Relaxed structures: Ag(111) on LiNbO3(11−20) (lithium niobate structure)

The metal film is strained to fit the substrate, and the learned potential PET-MAD placed it. DFT then relaxed the substrate's upper half and the film's two nearest planes, with the rest of the film rigid.

The substrate's slab alone (16 Li, 16 Nb and 48 O atoms), relaxed in r2SCAN+rVV10:
80
Lattice="-7.495 0 0 -1.0302 -10.9092 0 0 0 29.8954" pbc="T T F"
O -5.663 -9.493 5.5
O -5.148 -4.038 5.5
O -2.151 -5.815 5.59
O -1.636 -0.36 5.59
O -7.847 -7.827 5.725
O -7.332 -2.372 5.725
Li -4.532 -10.804 6.216
Li -8.387 -10.443 6.167
Li -4.017 -5.349 6.216
Li -7.872 -4.988 6.167
Nb -6.047 -8.039 6.416
Nb -5.532 -2.584 6.416
O -4.104 -7.449 6.51
Nb -2.118 -7.36 6.497
O -3.589 -1.994 6.51
Nb -1.603 -1.905 6.497
O -6.34 -5.956 7.259
O -5.825 -0.501 7.259
O -1.911 -9.328 7.388
O -1.396 -3.874 7.388
O -6.449 -8.677 8.112
O -1.617 -6.659 8.132
O -5.934 -3.222 8.112
O -1.102 -1.205 8.132
O -4.396 -10.332 8.302
O -3.88 -4.878 8.302
Nb -6.409 -10.655 8.887
Nb -2.607 -10.237 8.903
Nb -5.894 -5.2 8.887
Nb -2.092 -4.782 8.903
Li -8.176 -8.136 9.07
Li -7.661 -2.682 9.07
Li -4.627 -8.245 9.195
Li -4.112 -2.791 9.195
O -8.117 -10.308 9.646
O -7.602 -4.854 9.646
O -2.762 -8.636 9.888
O -2.247 -3.182 9.888
O -5.348 -6.616 9.973
O -4.833 -1.161 9.973
O -5.629 -9.364 10.588
O -2.543 -5.906 10.606
O -5.114 -3.909 10.588
O -2.028 -0.452 10.606
O -7.833 -7.563 10.934
O -7.318 -2.108 10.934
Li -4.381 -5.53 11.334
Li -3.866 -0.075 11.334
Li -8.397 -10.852 11.469
Li -7.882 -5.397 11.469
Nb -2.34 -7.497 11.612
Nb -1.825 -2.042 11.612
Nb -6.125 -7.933 11.676
Nb -5.61 -2.478 11.676
O -4.129 -7.608 12.232
O -3.614 -2.153 12.232
O -1.87 -9.375 12.389
O -6.162 -5.942 12.44
O -1.355 -3.921 12.389
O -5.646 -0.487 12.44
O -1.671 -6.573 13.12
O -1.156 -1.119 13.12
O -6.595 -8.671 13.31
O -6.08 -3.216 13.31
O -4.343 -10.14 14.044
Nb -2.364 -10.064 14.03
O -3.828 -4.686 14.044
Nb -1.849 -4.609 14.03
Nb -6.292 -10.746 14.135
Nb -5.777 -5.292 14.135
Li -4.236 -8.049 14.345
Li -3.721 -2.595 14.345
Li -8.124 -7.626 14.377
Li -7.609 -2.171 14.377
O -8.113 -10.611 14.804
O -7.598 -5.156 14.804
O -2.354 -8.518 14.941
O -1.839 -3.063 14.941
O -5.357 -6.733 15.057
O -4.842 -1.279 15.057

The strained film alone (44 Ag atoms), relaxed in r2SCAN+rVV10:
44
Lattice="-7.495 0 0 -1.0302 -10.9092 0 0 0 29.8954" pbc="T T F"
Ag -3.816 -10.11 17.405
Ag -6.448 -9.119 17.405
Ag -1.584 -8.127 17.405
Ag -4.216 -7.135 17.405
Ag -6.848 -6.143 17.405
Ag -1.985 -5.152 17.405
Ag -4.616 -4.16 17.405
Ag -7.248 -3.168 17.405
Ag -2.385 -2.176 17.405
Ag -5.017 -1.185 17.405
Ag -0.154 -0.193 17.405
Ag -5.484 -10.525 19.715
Ag -8.115 -9.533 19.715
Ag -3.252 -8.541 19.715
Ag -5.884 -7.55 19.715
Ag -1.021 -6.558 19.715
Ag -3.653 -5.566 19.715
Ag -6.284 -4.574 19.715
Ag -1.421 -3.583 19.715
Ag -4.053 -2.591 19.715
Ag -6.685 -1.599 19.715
Ag -1.821 -0.607 19.715
Ag -2.285 -9.947 22.017
Ag -4.917 -8.956 22.017
Ag -7.548 -7.964 22.017
Ag -2.685 -6.972 22.017
Ag -5.317 -5.98 22.017
Ag -7.949 -4.989 22.017
Ag -3.086 -3.997 22.017
Ag -5.717 -3.005 22.017
Ag -0.854 -2.013 22.017
Ag -3.486 -1.022 22.017
Ag -6.118 -0.03 22.017
Ag -3.906 -10.278 24.37
Ag -6.537 -9.286 24.37
Ag -1.674 -8.294 24.37
Ag -4.306 -7.303 24.37
Ag -6.938 -6.311 24.37
Ag -2.075 -5.319 24.37
Ag -4.707 -4.327 24.37
Ag -7.338 -3.336 24.37
Ag -2.475 -2.344 24.37
Ag -5.107 -1.352 24.37
Ag -0.244 -0.36 24.37
